Relaxed structures: F-43m InSb(111)A on P-3m1 MgAl2C2(0001)

4 cells of InSb(111)A on 7 of MgAl2C2(0001), with [1-10] along [5-4-10]; the film is strained by −3.5% and −3.5% in the plane and +2.4% along its normal. The learned potential PET-MAD placed the film on the substrate, for up to three pairs of terminations. DFT then relaxed up to 6 Å on each side of the interface, with the rest of the substrate held and the rest of the film rigid, and the same atoms of each slab alone.

The interface (56 Al, 56 C, 24 In, 28 Mg and 24 Sb atoms), relaxed in r2SCAN+rVV10:
188
Lattice="-1.6831 8.7457 0 -6.7324 -5.8304 0 0 0 60.48" pbc="T T F"
Al -6.733 -1.94 7.507
Al -3.367 -1.94 7.507
Al -5.05 0.975 7.507
Al -1.684 0.975 7.507
Al -6.733 3.891 7.507
Al -3.367 3.891 7.507
Al -1.684 6.806 7.507
C -6.733 -3.885 7.938
C -5.05 -0.969 7.938
C -1.683 -0.969 7.938
C -6.733 1.946 7.938
C -3.367 1.946 7.938
C -5.05 4.861 7.938
C -1.683 4.861 7.938
Mg -6.732 -5.827 9.524
Mg -5.048 -2.911 9.524
Mg -6.732 0.004 9.524
Mg -3.365 0.004 9.524
Mg -5.048 2.919 9.524
Mg -1.682 2.919 9.524
Mg -3.365 5.834 9.524
C -6.732 -1.942 11.08
C -3.366 -1.942 11.08
C -5.049 0.973 11.08
C -1.682 0.973 11.08
C -6.732 3.888 11.08
C -3.365 3.888 11.08
C -1.682 6.803 11.08
Al -6.733 -3.886 11.541
Al -5.05 -0.971 11.541
Al -1.684 -0.971 11.541
Al -6.733 1.945 11.541
Al -3.367 1.945 11.541
Al -5.05 4.86 11.541
Al -1.684 4.86 11.541
Al -6.732 -1.943 13.272
Al -3.366 -1.944 13.272
Al -5.049 0.972 13.272
Al -1.683 0.972 13.272
Al -6.732 3.887 13.272
Al -3.366 3.887 13.272
Al -1.683 6.802 13.272
C -6.732 -3.887 13.737
C -5.049 -0.972 13.737
C -1.683 -0.972 13.737
C -6.732 1.944 13.737
C -3.366 1.944 13.737
C -5.049 4.859 13.737
C -1.683 4.859 13.737
Mg -5.049 -2.915 15.291
Mg -6.732 0 15.291
Mg -3.366 0 15.291
Mg 0 0 15.291
Mg -5.049 2.915 15.291
Mg -1.683 2.915 15.291
Mg -3.366 5.831 15.291
C -6.732 -1.943 16.844
C -3.366 -1.944 16.844
C -5.049 0.972 16.844
C -1.683 0.972 16.844
C -6.732 3.887 16.844
C -3.366 3.887 16.844
C -1.683 6.802 16.844
Al -6.732 -3.887 17.308
Al -5.049 -0.972 17.308
Al -1.683 -0.972 17.308
Al -6.732 1.944 17.308
Al -3.366 1.944 17.308
Al -5.049 4.859 17.308
Al -1.683 4.859 17.308
Al -6.732 -1.943 19.033
Al -3.366 -1.944 19.033
Al -5.049 0.972 19.033
Al -1.683 0.972 19.033
Al -6.732 3.887 19.033
Al -3.366 3.887 19.033
Al -1.683 6.802 19.033
C -6.732 -3.887 19.497
C -5.049 -0.972 19.497
C -1.683 -0.972 19.497
C -6.732 1.944 19.497
C -3.366 1.944 19.497
C -5.049 4.859 19.497
C -1.683 4.859 19.497
Mg -5.049 -2.915 21.051
Mg -6.732 0 21.051
Mg -3.366 0 21.051
Mg 0 0 21.051
Mg -5.049 2.915 21.051
Mg -1.683 2.915 21.051
Mg -3.366 5.831 21.051
C -6.732 -1.943 22.604
C -3.366 -1.944 22.604
C -5.049 0.972 22.604
C -1.683 0.972 22.604
C -6.732 3.887 22.604
C -3.366 3.887 22.604
C -1.683 6.802 22.604
Al -6.732 -3.887 23.069
Al -5.049 -0.972 23.069
Al -1.683 -0.972 23.069
Al -6.732 1.944 23.069
Al -3.366 1.944 23.069
Al -5.049 4.859 23.069
Al -1.683 4.859 23.069
Al -6.74 -1.947 24.796
Al -3.366 -1.943 24.817
Al -5.057 0.972 24.803
Al -1.684 0.98 24.795
Al -6.729 3.88 24.806
Al -3.359 3.884 24.795
Al -1.677 6.809 24.804
C -5.059 -0.967 25.245
C -1.673 -0.966 25.246
C -5.049 4.848 25.246
C -6.725 -3.893 25.261
C -6.732 1.944 25.322
C -3.376 1.94 25.257
C -1.682 4.869 25.259
Mg -5.076 -2.898 26.804
Mg -6.723 -0.082 26.833
Mg -3.344 0.019 26.808
Mg -0.083 0.038 26.831
Mg -4.97 2.949 26.828
Mg -3.36 5.805 26.8
Mg -1.686 2.915 26.881
C -3.364 -1.943 28.128
C -6.73 -1.969 28.319
C -1.708 0.986 28.319
C -3.341 3.898 28.309
C -5.052 0.914 28.611
C -6.681 3.919 28.647
C -1.734 6.835 28.641
Al -5.018 -1.092 28.801
Al -1.804 -0.933 28.808
Al -4.95 4.942 28.786
Al -6.729 1.944 28.894
Al -6.791 -3.874 28.96
Al -3.334 1.983 28.964
Al -1.667 4.807 28.96
In -6.178 4.133 31.191
In -2.113 7.197 31.235
In -5.23 0.371 31.25
Sb -3.365 -1.908 31.512
Sb -3.832 2.703 31.836
Sb -0.421 1.245 31.881
Sb -0.919 4.741 31.857
In -3.389 -1.902 34.411
In -6.708 -4.793 34.684
In -7.664 -0.51 34.654
In -4.146 2.427 34.654
Sb -6.718 1.933 35.601
Sb -5.855 -2.355 35.661
Sb -2.505 0.441 35.658
Sb -3.469 4.915 35.664
In -5.896 -2.401 38.458
In -2.53 0.514 38.458
In -6.737 1.971 38.458
In -3.371 4.886 38.458
Sb -5.054 0.028 39.498
Sb -1.688 2.943 39.498
Sb -5.895 4.401 39.498
Sb -2.529 7.316 39.498
In -5.054 0.028 42.315
In -1.688 2.943 42.315
In -5.896 4.401 42.315
In -2.53 7.316 42.315
Sb -6.737 -4.831 43.355
Sb -3.371 -1.916 43.355
Sb -7.578 -0.458 43.355
Sb -4.212 2.457 43.355
In -6.737 -4.831 46.173
In -3.371 -1.916 46.173
In -7.579 -0.458 46.173
In -4.213 2.457 46.173
Sb -5.895 -2.401 47.213
Sb -2.529 0.514 47.213
Sb -6.737 1.971 47.213
Sb -3.371 4.887 47.213
In -3.371 4.878 49.931
In -5.876 -2.341 50.1
In -2.609 0.486 50.1
In -6.694 1.899 50.098
Sb -5.873 4.392 51.147
Sb -1.71 2.95 51.156
Sb -2.543 7.279 51.157
Sb -5.058 0.016 51.345
In -3.379 4.866 53.099

The strained slab of F-43m InSb(111)A alone (24 In and 24 Sb atoms), relaxed in r2SCAN+rVV10:
48
Lattice="-1.6831 8.7457 0 -6.7324 -5.8304 0 0 0 34.56" pbc="T T F"
In -5.286 0.189 6.594
Sb -0.265 1.315 6.605
Sb -3.795 2.535 6.606
In -5.939 4.242 6.596
Sb -1.052 4.769 6.612
In -2.241 7.297 6.594
Sb -3.35 -1.866 6.66
In -6.744 -4.851 9.445
In -7.603 -0.539 9.443
In -4.21 2.432 9.445
In -3.369 -1.925 9.512
Sb -5.898 -2.443 10.547
Sb -2.527 0.505 10.547
Sb -6.752 1.914 10.491
Sb -3.388 4.848 10.547
In -5.907 -2.432 13.345
In -2.541 0.483 13.345
In -6.748 1.941 13.345
In -3.382 4.856 13.345
Sb -5.065 -0.002 14.385
Sb -1.699 2.913 14.385
Sb -5.906 4.37 14.385
Sb -2.54 7.286 14.385
In -5.065 -0.002 17.203
In -1.699 2.913 17.203
In -5.907 4.37 17.203
In -2.541 7.286 17.203
Sb -6.748 -4.861 18.243
Sb -3.382 -1.946 18.243
Sb -7.589 -0.488 18.243
Sb -4.223 2.427 18.243
In -6.748 -4.861 21.061
In -3.382 -1.946 21.061
In -7.59 -0.488 21.061
In -4.224 2.427 21.061
Sb -5.906 -2.432 22.101
Sb -2.54 0.484 22.101
Sb -6.748 1.941 22.101
Sb -3.382 4.856 22.101
In -3.382 4.847 24.819
In -5.887 -2.371 24.988
In -2.62 0.456 24.988
In -6.705 1.868 24.986
Sb -1.721 2.92 26.044
Sb -5.884 4.362 26.035
Sb -2.554 7.249 26.044
Sb -5.069 -0.015 26.233
In -3.39 4.835 27.987

The interface (56 Al, 56 C, 24 In, 28 Mg and 24 Sb atoms), relaxed in r2SCAN+rVV10:
188
Lattice="-1.6831 8.7457 0 -6.7324 -5.8304 0 0 0 60.48" pbc="T T F"
Al -6.733 -1.94 7.473
Al -3.367 -1.94 7.473
Al -5.05 0.975 7.473
Al -1.684 0.975 7.473
Al -6.733 3.891 7.473
Al -3.367 3.891 7.473
Al -1.684 6.806 7.473
C -6.733 -3.885 7.904
C -5.05 -0.969 7.904
C -1.683 -0.969 7.904
C -6.733 1.946 7.904
C -3.367 1.946 7.904
C -5.05 4.861 7.904
C -1.683 4.861 7.904
Mg -6.732 -5.827 9.49
Mg -5.048 -2.911 9.49
Mg -6.732 0.004 9.49
Mg -3.365 0.004 9.49
Mg -5.048 2.919 9.49
Mg -1.682 2.919 9.49
Mg -3.365 5.834 9.49
C -6.732 -1.942 11.046
C -3.366 -1.942 11.046
C -5.049 0.973 11.046
C -1.682 0.973 11.046
C -6.732 3.888 11.046
C -3.365 3.888 11.046
C -1.682 6.803 11.046
Al -6.733 -3.886 11.507
Al -5.05 -0.971 11.507
Al -1.684 -0.971 11.507
Al -6.733 1.945 11.507
Al -3.367 1.945 11.507
Al -5.05 4.86 11.507
Al -1.684 4.86 11.507
Al -6.732 -1.943 13.239
Al -3.366 -1.944 13.239
Al -5.049 0.972 13.239
Al -1.683 0.972 13.239
Al -6.732 3.887 13.239
Al -3.366 3.887 13.239
Al -1.683 6.802 13.239
C -6.732 -3.887 13.703
C -5.049 -0.972 13.703
C -1.683 -0.972 13.703
C -6.732 1.944 13.703
C -3.366 1.944 13.703
C -5.049 4.859 13.703
C -1.683 4.859 13.703
Mg -5.049 -2.915 15.257
Mg -6.732 0 15.257
Mg -3.366 0 15.257
Mg 0 0 15.257
Mg -5.049 2.915 15.257
Mg -1.683 2.915 15.257
Mg -3.366 5.831 15.257
C -6.732 -1.943 16.811
C -3.366 -1.944 16.811
C -5.049 0.972 16.811
C -1.683 0.972 16.811
C -6.732 3.887 16.811
C -3.366 3.887 16.811
C -1.683 6.802 16.811
Al -6.732 -3.887 17.275
Al -5.049 -0.972 17.275
Al -1.683 -0.972 17.275
Al -6.732 1.944 17.275
Al -3.366 1.944 17.275
Al -5.049 4.859 17.275
Al -1.683 4.859 17.275
Al -6.732 -1.943 18.999
Al -3.366 -1.944 18.999
Al -5.049 0.972 18.999
Al -1.683 0.972 18.999
Al -6.732 3.887 18.999
Al -3.366 3.887 18.999
Al -1.683 6.802 18.999
C -6.732 -3.887 19.464
C -5.049 -0.972 19.464
C -1.683 -0.972 19.464
C -6.732 1.944 19.464
C -3.366 1.944 19.464
C -5.049 4.859 19.464
C -1.683 4.859 19.464
Mg -5.049 -2.915 21.017
Mg -6.732 0 21.017
Mg -3.366 0 21.017
Mg 0 0 21.017
Mg -5.049 2.915 21.017
Mg -1.683 2.915 21.017
Mg -3.366 5.831 21.017
C -6.732 -1.943 22.571
C -3.366 -1.944 22.571
C -5.049 0.972 22.571
C -1.683 0.972 22.571
C -6.732 3.887 22.571
C -3.366 3.887 22.571
C -1.683 6.802 22.571
Al -6.732 -3.887 23.035
Al -5.049 -0.972 23.035
Al -1.683 -0.972 23.035
Al -6.732 1.944 23.035
Al -3.366 1.944 23.035
Al -5.049 4.859 23.035
Al -1.683 4.859 23.035
Al -6.725 -1.942 24.769
Al -3.359 -1.946 24.78
Al -5.049 0.964 24.787
Al -1.686 0.977 24.783
Al -6.737 3.88 24.768
Al -3.371 3.892 24.788
Al -1.679 6.8 24.783
C -6.73 -3.884 25.204
C -5.045 -0.977 25.22
C -1.677 -0.971 25.219
C -6.732 1.941 25.228
C -3.37 1.947 25.214
C -5.057 4.855 25.212
C -1.68 4.858 25.221
Mg -5.042 -2.929 26.769
Mg -6.757 -0.041 26.845
Mg -3.327 -0.034 26.838
Mg -0.042 -0.008 26.809
Mg -5.053 2.923 26.802
Mg -1.659 2.951 26.793
Mg -3.351 5.845 26.862
C -5.058 0.975 28.24
C -6.755 -1.964 28.301
C -3.344 -1.961 28.31
C -1.666 0.973 28.255
C -3.372 3.906 28.285
C -6.735 3.894 28.368
C -1.689 6.79 28.379
Al -6.741 -3.89 28.772
Al -5.057 -1.088 28.819
Al -6.771 1.965 28.823
Al -3.293 1.992 28.784
Al -5.049 4.861 28.789
Al -1.684 -0.956 28.916
Al -1.692 4.84 28.917
Sb -4.798 0.794 30.623
In -1.74 -0.202 31.715
In -1.984 4.434 31.819
In -6.023 1.8 32.983
In -4.951 -2.712 33.107
Sb -0.834 2.189 33.234
Sb -4.586 4.147 33.364
Sb -1.854 6.795 33.469
Sb -4 -0.169 33.641
In -0.724 2.441 36.138
In -4.896 3.924 36.203
In -1.557 6.824 36.267
In -4.059 -0.463 36.377
Sb -6.594 -0.95 37.308
Sb -3.228 1.966 37.308
Sb -7.436 3.423 37.308
Sb -4.07 6.338 37.308
In -6.595 -0.95 40.126
In -3.229 1.965 40.126
In -7.437 3.423 40.126
In -4.07 6.338 40.126
Sb -4.911 -2.893 41.166
Sb -1.545 0.022 41.166
Sb -5.753 1.48 41.166
Sb -2.387 4.395 41.166
In -4.912 -2.893 43.984
In -1.546 0.022 43.984
In -5.753 1.48 43.984
In -2.387 4.395 43.984
Sb -4.07 -0.464 45.024
Sb -0.704 2.451 45.024
Sb -4.911 3.909 45.024
Sb -1.545 6.824 45.024
In -4.07 -0.464 47.842
In -0.704 2.451 47.842
In -4.912 3.909 47.842
In -1.546 6.824 47.842
Sb -4.07 6.336 48.837
Sb -6.59 -0.939 48.902
Sb -3.24 1.961 48.902
Sb -7.428 3.413 48.902
In -4.07 6.332 51.634
In -6.09 -4.94 51.673
In -6.774 -1.45 51.669
In -2.719 2.048 51.672
Sb -4.806 -2.876 53.021
Sb -1.578 -0.091 53.026
Sb -2.467 4.46 53.022

The strained slab of F-43m InSb(111)A alone (24 In and 24 Sb atoms), relaxed in r2SCAN+rVV10:
48
Lattice="-1.6831 8.7457 0 -6.7324 -5.8304 0 0 0 35.84" pbc="T T F"
Sb -1.525 6.795 6.497
In -1.254 -0.317 8.499
In -6.143 1.375 8.504
In -2.226 4.768 8.509
In -4.884 -2.906 9.311
Sb -3.986 -0.304 9.47
Sb -0.849 2.39 9.473
Sb -4.779 3.749 9.474
Sb -1.529 6.802 10.271
In -4.032 -0.44 12.407
In -0.708 2.434 12.405
In -4.865 3.873 12.406
In -1.518 6.814 12.921
Sb -6.568 -0.961 13.575
Sb -3.202 1.955 13.575
Sb -7.409 3.412 13.575
Sb -4.043 6.327 13.575
In -6.569 -0.961 16.392
In -3.202 1.954 16.392
In -7.41 3.412 16.392
In -4.044 6.327 16.392
Sb -4.885 -2.904 17.432
Sb -1.518 0.011 17.432
Sb -5.726 1.469 17.432
Sb -2.36 4.384 17.432
In -4.885 -2.904 20.25
In -1.519 0.011 20.25
In -5.727 1.468 20.25
In -2.361 4.384 20.25
Sb -4.043 -0.475 21.29
Sb -0.677 2.44 21.29
Sb -4.885 3.898 21.29
Sb -1.518 6.813 21.29
In -4.044 -0.475 24.108
In -0.678 2.44 24.108
In -4.885 3.898 24.108
In -1.519 6.813 24.108
Sb -4.043 6.325 25.103
Sb -6.563 -0.95 25.168
Sb -3.213 1.95 25.168
Sb -7.401 3.402 25.168
In -6.064 -4.95 27.939
In -6.747 -1.461 27.935
In -2.693 2.037 27.938
In -4.043 6.321 27.9
Sb -4.78 -2.887 29.288
Sb -1.552 -0.102 29.292
Sb -2.44 4.449 29.288
